Relaxed structures from a DFT study of gaseous InMe2(iPr); name: isopropyldimethylindium

They can include metastable forms and fragments. An ion may have rearranged or come apart. Learned potentials proposed many of the starting structures.

The neutral form of InMe2(iPr) (5 C, 13 H and 1 In atoms, singlet), relaxed in ωB97X-D3(BJ):
19
pbc="F F F"
In -0.219 -0.925 -0.21
C 0.466 -1.56 -2.151
H -0.255 -2.225 -2.648
H 1.416 -2.111 -2.047
H 0.661 -0.695 -2.803
C -1.716 -2.039 0.866
H -2.342 -1.378 1.485
H -2.367 -2.611 0.187
H -1.225 -2.758 1.543
C -0.471 1.721 1.327
C 0.623 0.868 0.673
C 1.442 1.67 -0.343
H -1.034 1.158 2.09
H -0.05 2.617 1.82
H -1.203 2.085 0.584
H 1.304 0.52 1.472
H 0.816 2.018 -1.183
H 2.26 1.074 -0.778
H 1.894 2.571 0.115

The cation of InMe2(iPr) (5 C, 13 H and 1 In atoms, charge +1, doublet), relaxed in ωB97X-D3(BJ):
19
pbc="F F F"
In 0.01 1.359 -0.131
C -1.604 2.14 0.949
H -1.664 1.644 1.928
H -1.481 3.222 1.092
H -2.535 1.951 0.393
C 1.763 1.203 -1.264
H 2.453 0.496 -0.782
H 1.513 0.835 -2.27
H 2.246 2.187 -1.346
C -0.201 -1.758 -1.131
C -0.536 -1.083 0.159
C 0.337 -1.278 1.362
H 0.875 -1.721 -1.359
H -0.475 -2.829 -1.049
H -0.775 -1.36 -1.983
H -1.603 -0.904 0.358
H 0.095 -0.592 2.191
H 0.172 -2.3 1.761
H 1.411 -1.211 1.123

The anion of InMe2(iPr) (5 C, 13 H and 1 In atoms, charge -1, doublet), relaxed in ωB97X-D3(BJ):
19
pbc="F F F"
In 0.373 -1.345 0.065
C 0.03 -1.143 -2.129
H -0.346 -2.084 -2.567
H 0.952 -0.862 -2.667
H -0.726 -0.356 -2.316
C -1.515 -2.051 1.016
H -2.356 -1.406 0.698
H -1.753 -3.089 0.725
H -1.453 -2.012 2.118
C -0.533 1.495 0.865
C 0.79 0.727 0.809
C 1.801 1.448 -0.081
H -1.253 1.02 1.553
H -0.407 2.552 1.193
H -1.017 1.529 -0.129
H 1.202 0.661 1.834
H 1.451 1.484 -1.13
H 2.777 0.931 -0.091
H 1.984 2.5 0.233
